Relaxed structures: YSi on AlSb(001)

The contact is strained to fit the semiconductor's face, in one or more orientations, and the learned potential PET-MAD chose the terminations. DFT then relaxed each cell, with the semiconductor's middle held.

A periodic cell with two interfaces (Al49Sb55Si32Y40), relaxed in r2SCAN:
176
Lattice="8.7402 0 0 0 13.1104 0 -2.1766 -6.1958 41.605" pbc="T T T"
Al 2.185 2.185 0.772
Al 6.555 2.185 0.772
Al 2.185 6.555 0.772
Al 6.555 6.555 0.772
Al 2.185 10.925 0.772
Al 6.555 10.925 0.772
Sb 2.185 0 2.318
Sb 6.555 0 2.318
Sb 2.185 4.37 2.318
Sb 6.555 4.37 2.318
Sb 2.185 8.74 2.318
Sb 6.555 8.74 2.318
Al 0 0 3.863
Al 4.37 0 3.863
Al 0 4.37 3.863
Al 4.37 4.37 3.863
Al 0 8.74 3.863
Al 4.37 8.74 3.863
Sb 0 2.185 5.408
Sb 4.37 2.185 5.408
Sb 0 6.555 5.408
Sb 4.37 6.555 5.408
Sb 0 10.925 5.408
Sb 4.37 10.925 5.408
Al 6.556 2.085 6.924
Al 2.185 6.569 6.946
Al 6.556 6.564 6.938
Al 6.556 10.997 6.933
Al 2.185 2.163 6.98
Al 2.185 10.926 6.989
Sb 6.557 4.294 8.35
Sb 6.557 8.81 8.405
Sb 2.187 4.392 8.482
Sb 2.187 8.719 8.539
Sb 2.187 -0.011 8.586
Sb 6.557 -0.014 8.599
Al -0.048 4.284 9.926
Al 4.422 4.284 9.926
Al -0.052 8.812 10.008
Al 4.427 8.812 10.008
Al 0.008 -0.012 10.184
Al 4.366 -0.012 10.184
Sb 5.133 6.505 11.269
Sb 7.985 6.505 11.269
Sb 0.007 2.273 11.643
Sb 4.375 2.273 11.643
Sb 0.002 10.86 11.728
Sb 4.38 10.861 11.728
Sb 2.189 6.516 12.49
Y 0 8.351 13.671
Y 4.381 8.35 13.671
Y 2.191 1.747 13.772
Y 6.561 1.725 13.778
Y -0.009 4.73 13.81
Y 4.39 4.73 13.81
Y 2.191 -1.777 13.902
Y 6.561 -1.77 13.914
Si 0.009 -0.102 15.044
Si 4.373 -0.102 15.044
Si 6.561 6.482 15.001
Si 2.191 6.413 15.121
Si 2.191 8.907 15.639
Si 6.561 8.891 15.608
Si 0.001 2.299 15.705
Si 4.381 2.299 15.705
Y 2.191 3.999 16.771
Y 6.561 4.004 16.753
Y 0 10.574 16.826
Y 4.382 10.574 16.826
Y 2.191 0.471 17.041
Y 6.561 0.468 17.039
Y -0.027 7.041 16.984
Y 4.409 7.041 16.984
Si 2.191 8.729 18.131
Si 0.003 2.193 18.156
Si 4.379 2.194 18.156
Si 6.561 8.746 18.171
Si 0.002 4.593 18.733
Si 4.38 4.593 18.733
Si 2.191 -1.957 18.763
Si 6.561 -1.951 18.771
Y 0.003 -0.268 19.924
Y 4.38 -0.268 19.924
Y 2.191 6.285 19.872
Y 6.561 6.303 19.909
Y 2.191 2.766 20.057
Y 6.561 2.777 20.068
Y 0.005 9.31 20.085
Y 4.377 9.31 20.085
Si 2.191 -2.108 21.248
Si 0.003 4.467 21.211
Si 4.38 4.467 21.211
Si 6.561 -2.091 21.256
Si 2.191 0.302 21.81
Si 0.008 6.871 21.806
Si 4.374 6.871 21.806
Si 6.561 0.327 21.851
Y 0.022 2.043 22.934
Y 4.36 2.043 22.934
Y 2.191 8.58 22.997
Y 6.561 8.571 22.993
Y -0.001 -1.488 23.23
Y 4.383 -1.488 23.229
Y 6.561 5.046 23.186
Y 2.191 5.062 23.158
Si 2.191 0.229 24.257
Si 6.561 0.235 24.33
Si 0.004 6.708 24.371
Si 4.379 6.708 24.372
Si 2.191 2.624 24.883
Si 6.561 2.652 24.915
Si 0 9.15 25.001
Si 4.382 9.151 25.002
Y 2.189 -2.268 26.134
Y 6.561 -2.235 26.115
Y 0.091 4.264 26.158
Y 4.291 4.264 26.158
Y 2.191 7.394 26.243
Y 6.561 7.354 26.234
Y 0.082 0.785 26.251
Y 4.3 0.784 26.252
Al 6.561 2.549 27.429
Sb 2.192 5.016 28.344
Sb 6.562 0.023 28.44
Sb 2.191 0.09 28.396
Sb 6.562 5.054 28.411
Sb 6.562 -3.958 28.646
Sb 2.192 -3.967 28.665
Al 0.054 0.284 29.998
Al 4.33 0.283 29.998
Al 0.063 4.811 29.964
Al 4.32 4.81 29.963
Al 0.002 -3.988 30.096
Al 4.382 -3.989 30.096
Sb 0.013 2.556 31.442
Sb 4.373 2.556 31.442
Sb 0.007 -1.816 31.642
Sb 4.378 -1.817 31.642
Sb 0.009 6.919 31.606
Sb 4.376 6.918 31.606
Al 2.193 2.551 33.038
Al 6.563 2.554 33.03
Al 2.193 6.896 33.131
Al 6.563 6.892 33.127
Al 2.193 -1.802 33.155
Al 6.563 -1.799 33.156
Sb 6.564 0.403 34.65
Sb 2.193 4.704 34.648
Sb 6.563 4.702 34.646
Sb 2.193 -4.014 34.662
Sb 6.563 -4.016 34.66
Sb 2.193 0.399 34.652
Al 0.008 -4.011 36.197
Al 4.379 -4.011 36.197
Al 0.008 0.359 36.197
Al 4.379 0.359 36.197
Al 0.008 4.73 36.197
Al 4.379 4.73 36.197
Sb 0.008 -1.826 37.742
Sb 4.379 -1.826 37.742
Sb 0.008 2.544 37.742
Sb 4.379 2.544 37.742
Sb 0.008 6.915 37.742
Sb 4.379 6.915 37.742
Al 2.193 -1.826 39.287
Al 6.564 -1.826 39.287
Al 2.193 2.544 39.287
Al 6.564 2.544 39.287
Al 2.193 6.915 39.287
Al 6.564 6.915 39.287
Sb 2.193 -4.011 40.833
Sb 6.564 -4.011 40.833
Sb 2.193 0.359 40.833
Sb 6.564 0.359 40.833
Sb 2.193 4.73 40.833
Sb 6.564 4.73 40.833

A periodic cell with two interfaces (Al48Sb56Si28Y43), relaxed in r2SCAN:
175
Lattice="-8.7402 0 0 -4.3701 -13.1104 0 5.6837 6.1073 40.5643" pbc="T T T"
Al -10.925 -10.925 0.772
Al -6.555 -10.925 0.772
Al -6.555 -6.555 0.772
Al -2.185 -6.555 0.772
Al -6.555 -2.185 0.772
Al -2.185 -2.185 0.772
Sb -10.925 -8.74 2.318
Sb -6.555 -8.74 2.318
Sb -6.555 -4.37 2.318
Sb -2.185 -4.37 2.318
Sb -6.555 0 2.318
Sb -2.185 0 2.318
Al -8.74 -8.74 3.863
Al -4.37 -8.74 3.863
Al -8.74 -4.37 3.863
Al -4.37 -4.37 3.863
Al -4.37 0 3.863
Al 0 0 3.863
Sb -8.74 -10.925 5.408
Sb -4.37 -10.925 5.408
Sb -8.74 -6.555 5.408
Sb -4.37 -6.555 5.408
Sb -8.74 -2.185 5.408
Sb -4.37 -2.185 5.408
Al -6.587 -10.967 6.89
Al -6.523 -6.518 6.89
Al -10.898 -10.924 7.005
Al -2.21 -6.562 7.005
Al -6.586 -2.169 6.973
Al -2.154 -2.215 6.976
Sb -6.55 -8.743 8.326
Sb -6.522 -4.389 8.459
Sb -2.219 0.009 8.455
Sb -2.178 -8.744 8.639
Sb -2.088 -4.383 8.601
Sb -6.652 0 8.591
Al -4.505 -9.437 9.882
Al -8.591 -8.051 9.888
Al -8.615 -5.3 9.975
Al -0.122 0.917 9.962
Al -4.35 -4.503 10.095
Al -4.394 0.109 10.086
Sb -4.347 -2.196 11.884
Sb -8.032 -9.691 12.073
Sb -5.046 -7.796 12.07
Sb -1.177 -0.381 12.148
Sb -2.068 -5.978 12.202
Sb -7.518 -4.013 12.152
Sb -6.638 1.588 12.178
Y -5.145 -10.678 12.853
Y -7.929 -6.817 12.874
Y -1.586 -3.158 12.94
Y -7.11 -1.236 12.934
Y -2.168 -8.752 13.028
Y -4.774 -4.98 13.035
Y -3.927 0.594 13.014
Y -4.351 -2.199 15.221
Y -8.099 -9.672 15.282
Y -4.975 -7.819 15.285
Y -1.869 -5.934 15.338
Y -7.505 -4.069 15.314
Y -1.192 -0.326 15.296
Y -6.828 1.546 15.311
Si -5.277 -10.618 15.881
Si -7.792 -6.876 15.909
Si -1.558 -3.124 15.923
Si -7.141 -1.272 15.913
Si -4.023 0.608 15.94
Si -2.163 -8.746 15.957
Si -4.675 -5 15.972
Si -3.733 -9.683 17.545
Si 0.024 -2.198 17.546
Si -5.592 -0.336 17.544
Si -2.457 1.554 17.532
Si -9.343 -7.812 17.567
Si -6.241 -5.943 17.565
Si -3.101 -4.062 17.575
Y -6.538 -8.744 18.238
Y -5.9 -3.136 18.247
Y -2.79 -1.265 18.209
Y 0.346 0.617 18.184
Y -5.287 2.487 18.231
Y -3.423 -6.878 18.26
Y -0.293 -5.006 18.262
Y -3.738 -9.653 20.536
Y 0.04 -2.225 20.531
Y -5.598 -0.324 20.523
Y -2.497 1.568 20.514
Y -9.347 -7.8 20.572
Y -6.221 -5.944 20.585
Y -3.086 -4.106 20.566
Si -2.875 -1.307 21.128
Si 0.403 0.644 21.068
Si -5.274 2.499 21.199
Si -6.541 -8.744 21.273
Si -3.417 -6.88 21.279
Si -0.278 -5.008 21.299
Si -5.907 -3.136 21.263
Si -1.226 -0.318 22.423
Si 1.882 1.544 22.736
Si -4.98 -7.816 22.918
Si -1.857 -5.939 22.915
Si -7.444 -4.061 22.939
Si -4.324 -2.195 22.877
Si -3.759 3.416 22.893
Y -7.784 -6.883 23.489
Y -1.481 -3.115 23.524
Y 1.573 -1.256 23.492
Y -3.999 0.604 23.526
Y -0.975 2.468 23.478
Y -2.2 -8.766 23.551
Y -4.634 -4.987 23.57
Sb -1.21 -0.341 24.997
Y 1.61 1.486 25.548
Y -4.972 -7.852 25.928
Y -1.806 -5.981 25.891
Y -4.086 -2.099 25.86
Y -3.858 3.41 25.933
Y -7.314 -3.985 26.032
Sb -7.749 -6.87 26.549
Sb -4.519 -4.929 26.746
Sb -1.159 2.381 26.816
Sb -2.24 -8.875 26.88
Sb -1.332 -3.198 26.878
Al -4.516 0.681 26.883
Sb 1.845 -1.011 27.352
Y -1.426 -0.446 28.167
Y 1.455 1.917 28.699
Al -6.083 -4.766 28.982
Al -0.079 -4.62 28.968
Al -1.962 3.837 29.037
Al -4.643 3.958 29.034
Al -4.84 -0.565 29.151
Sb -5.397 -7.029 30.306
Sb -0.865 -6.884 30.358
Sb -0.791 -2.485 30.481
Sb -0.996 1.674 30.522
Sb -5.145 -2.766 30.587
Sb -5.166 1.714 30.72
Al -3.118 -6.978 31.859
Al -7.478 -6.95 32.013
Al -2.916 -2.757 32.051
Al 1.336 -2.567 32.057
Al 1.222 1.771 32.141
Al -2.99 1.701 32.282
Sb -3.057 -4.906 33.595
Sb 1.317 -4.785 33.598
Sb -3.052 -0.563 33.634
Sb 1.313 -0.426 33.636
Sb -3.059 3.986 33.619
Sb 1.303 4.01 33.557
Al -5.242 -4.818 35.156
Al -0.871 -4.818 35.156
Al -5.242 -0.448 35.156
Al -0.871 -0.448 35.156
Al -0.871 3.922 35.156
Al 3.499 3.922 35.156
Sb -5.242 -7.003 36.702
Sb -0.871 -7.003 36.702
Sb -5.242 -2.633 36.702
Sb -0.871 -2.633 36.702
Sb -0.871 1.737 36.702
Sb 3.499 1.737 36.702
Al -7.427 -7.003 38.247
Al -3.056 -7.003 38.247
Al -3.056 -2.633 38.247
Al 1.314 -2.633 38.247
Al -3.056 1.737 38.247
Al 1.314 1.737 38.247
Sb -3.056 -4.818 39.792
Sb 1.314 -4.818 39.792
Sb -3.056 -0.448 39.792
Sb 1.314 -0.448 39.792
Sb -3.056 3.922 39.792
Sb 1.314 3.922 39.792

A periodic cell with two interfaces (Al48Sb56Si30Y39), relaxed in r2SCAN:
173
Lattice="4.3701 8.7402 0 -8.7402 8.7402 0 -2.074 -0.6142 40.9132" pbc="T T T"
Al -2.185 2.185 0.772
Al -6.555 6.555 0.772
Al -2.185 6.555 0.772
Al 2.185 6.555 0.772
Al -6.555 10.925 0.772
Al -2.185 10.925 0.772
Sb -2.185 4.37 2.318
Sb -6.555 8.74 2.318
Sb -2.185 8.74 2.318
Sb 2.185 8.74 2.318
Sb -6.555 13.11 2.318
Sb -2.185 13.11 2.318
Al -4.37 4.37 3.863
Al 0 4.37 3.863
Al -8.74 8.74 3.863
Al -4.37 8.74 3.863
Al 0 8.74 3.863
Al -4.37 13.11 3.863
Sb 0 2.185 5.408
Sb -4.37 6.555 5.408
Sb 0 6.555 5.408
Sb -4.37 10.925 5.408
Sb 0 10.925 5.408
Sb -4.37 15.295 5.408
Al -2.213 2.199 6.929
Al -6.546 6.559 6.948
Al -6.548 10.92 6.891
Al 2.178 6.526 6.951
Al -2.182 6.555 7.006
Al -2.165 10.91 6.966
Sb 2.114 8.745 8.437
Sb -6.48 8.79 8.45
Sb -6.576 13.032 8.475
Sb -2.173 13.119 8.498
Sb -2.141 4.314 8.556
Sb -2.197 8.767 8.592
Al -8.739 8.802 9.811
Al -4.364 4.598 10.026
Al -4.391 13.142 9.987
Al 0.071 3.979 10.12
Al 0.023 8.396 10.086
Al -4.413 9.023 10.151
Sb -4.541 15.436 11.288
Sb 0.053 6.134 11.642
Sb -4.34 6.793 11.601
Sb 0.296 1.737 11.844
Sb -4.491 11.27 11.892
Sb -0.114 12.198 12.392
Sb 0.164 9.422 12.495
Y -1.236 3.851 13.259
Y -6.844 7.295 13.324
Y -3.154 8.984 13.333
Y -6.131 14.009 13.258
Y 3.01 8.926 14.199
Y -6.494 10.674 14.345
Y -2.806 12.393 14.346
Y -3.939 5.469 14.548
Y -0.351 7.186 14.513
Si 0.88 4.424 15.415
Si -5.108 8.132 15.447
Si -4.272 14.969 15.381
Si -2.612 2.79 15.554
Si -1.644 9.862 15.587
Si 2.063 6.73 15.973
Si -7.653 8.547 15.975
Si -1.5 4.984 16.094
Si -4.048 10.307 16.068
Si -0.586 12.011 16.182
Y -0.155 2.288 17.142
Y -6.251 5.838 17.128
Y -5.358 12.8 17.098
Y -2.727 7.591 17.169
Y 0.769 9.286 17.226
Y 0.379 5.713 18.247
Y -5.771 9.221 18.243
Y -4.88 16.191 18.244
Y -3.137 3.972 18.332
Y -2.269 10.976 18.343
Si -7.032 11.785 19.342
Si -1.788 1.29 19.392
Si -4.43 6.547 19.382
Si -0.928 8.284 19.399
Si -3.546 13.536 19.367
Si -5.961 14.009 19.945
Si -0.711 3.523 19.956
Si -6.842 7.026 19.957
Si -3.365 8.757 19.988
Si 0.154 10.504 20.005
Y -5.517 4.346 21.1
Y -2.022 6.097 21.079
Y 1.494 7.839 21.07
Y -8.11 9.591 21.056
Y -4.646 11.325 21.08
Y -2.382 2.51 22.188
Y 1.101 4.224 22.157
Y -5.028 7.724 22.222
Y -1.524 9.488 22.207
Y -4.128 14.717 22.171
Si -3.675 5.078 23.297
Si -0.189 6.846 23.26
Si -9.771 8.59 23.272
Si -6.321 10.274 23.309
Si -2.815 12.025 23.31
Si -6.13 5.519 23.934
Si -2.586 7.325 23.936
Si 0.917 9.066 23.93
Si -8.737 10.783 23.905
Si -5.253 12.482 23.913
Y -6.482 15.097 24.695
Y -1.223 4.635 24.885
Y -7.409 8.066 25.012
Y -3.875 9.843 24.95
Y -0.39 11.617 24.962
Y -4.329 6.348 26.07
Y -0.695 8.034 26.141
Y -7.023 11.479 26.094
Y -3.457 13.246 26.103
Y -1.644 1.09 26.165
Sb -2.882 3.736 27.208
Sb 0.974 5.438 27.242
Sb -5.226 15.784 27.307
Sb -5.669 9.147 27.366
Sb -2.019 10.579 27.493
Sb -6.399 6.062 28.195
Sb -2.205 6.389 28.25
Al 0.569 10.359 28.737
Al -9.153 10.216 28.955
Al -4.055 10.192 29.194
Al -4.23 14.841 29.602
Al -0.019 5.878 29.674
Al -4.306 5.982 29.777
Sb -4.281 3.537 30.802
Sb 0.01 3.525 30.846
Sb 0.186 8.272 30.761
Sb -4.396 12.427 30.75
Sb -8.617 8.348 30.946
Sb -4.177 8.272 31.076
Al -2.127 12.444 32.32
Al -2.14 3.708 32.424
Al 2.284 8.152 32.422
Al -6.539 12.457 32.382
Al -1.918 8.141 32.454
Al -6.449 8.196 32.489
Sb -6.452 5.912 33.907
Sb -6.454 14.67 33.926
Sb -2.087 1.561 34.001
Sb -2.068 5.923 33.952
Sb -2.074 10.328 33.973
Sb -6.448 10.351 34.013
Al -4.259 5.941 35.505
Al 0.111 5.941 35.505
Al -8.629 10.311 35.505
Al -4.259 10.311 35.505
Al 0.111 10.311 35.505
Al -4.259 14.681 35.505
Sb -4.259 3.756 37.05
Sb 0.111 3.756 37.05
Sb -8.629 8.126 37.05
Sb -4.259 8.126 37.05
Sb 0.111 8.126 37.05
Sb -4.259 12.496 37.05
Al -2.074 3.756 38.596
Al -6.444 8.126 38.596
Al -2.074 8.126 38.596
Al 2.296 8.126 38.596
Al -6.444 12.496 38.596
Al -2.074 12.496 38.596
Sb -2.074 1.571 40.141
Sb -6.444 5.941 40.141
Sb -2.074 5.941 40.141
Sb -6.444 10.311 40.141
Sb -2.074 10.311 40.141
Sb -6.444 14.681 40.141
